Relaxed crystal structures

ScBO3 (R-3c), relaxed in r2SCAN:
{"group": "R-3c", "cell": {"a": 4.763, "c": 15.301}, "sites": [["Sc", "6b", 0, 0, 0], ["B", "6a", 0, 0, 0.25], ["O", "18e", 0.2893, 0, 0.25]]}

LuAlO3 (P63/mmc), relaxed in r2SCAN:
{"group": "P6_3/mmc", "cell": {"a": 3.369, "c": 11.483}, "sites": [["Lu", "2a", 0, 0, 0], ["Al", "2c", "1/3", "2/3", 0.25], ["O", "2b", 0, 0, 0.25], ["O", "4f", "1/3", "2/3", 0.0913]]}

LaAlO3 (R-3c), relaxed in r2SCAN:
{"group": "R-3c", "cell": {"a": 5.368, "c": 13.11}, "sites": [["La", "6a", 0, 0, 0.25], ["Al", "6b", 0, 0, 0], ["O", "18e", 0.5296, 0, 0.25]]}

ScAlO3 (P63/mmc), relaxed in r2SCAN:
{"group": "P6_3/mmc", "cell": {"a": 3.22, "c": 11.52}, "sites": [["Sc", "2a", 0, 0, 0], ["Al", "2c", "1/3", "2/3", 0.25], ["O", "2b", 0, 0, 0.25], ["O", "4f", "1/3", "2/3", 0.0882]]}

ScAlO3 (R3c), relaxed in r2SCAN:
{"group": "R3c", "cell": {"a": 5.068, "c": 13.161}, "sites": [["Sc", "6a", 0, 0, 0.292], ["Al", "6a", 0, 0, 0.0087], ["O", "18b", 0.0623, 0.3472, 0.0794]]}

ScGaO3 (R3c), relaxed in r2SCAN:
{"group": "R3c", "cell": {"a": 5.169, "c": 13.741}, "sites": [["Sc", "6a", 0, 0, 0.292], ["Ga", "6a", 0, 0, 0.0054], ["O", "18b", 0.0467, 0.3538, 0.069]]}

ScGaO3 (P63/mmc), relaxed in r2SCAN:
{"group": "P6_3/mmc", "cell": {"a": 3.286, "c": 11.755}, "sites": [["Sc", "2a", 0, 0, 0], ["Ga", "2c", "1/3", "2/3", 0.25], ["O", "2b", 0, 0, 0.25], ["O", "4f", "1/3", "2/3", 0.0841]]}

ScAlO3 (R-3), relaxed in r2SCAN:
{"group": "R-3", "cell": {"a": 5.031, "c": 13.729}, "sites": [["Sc", "6c", 0, 0, 0.3617], ["Al", "6c", 0, 0, 0.153], ["O", "18f", 0.3144, 0.0253, 0.2446]]}

ScAlO3 (C2/m), relaxed in r2SCAN:
{"group": "C2/m", "cell": {"a": 12.61, "b": 3.113, "c": 5.842, "beta": 101.78}, "sites": [["Sc", "4i", 0.3463, 0, 0.6895], ["Al", "4i", 0.089, 0, 0.7901], ["O", "4i", 0.1536, 0, 0.0864], ["O", "4i", 0.4828, 0, 0.2529], ["O", "4i", 0.8291, 0, 0.425]]}
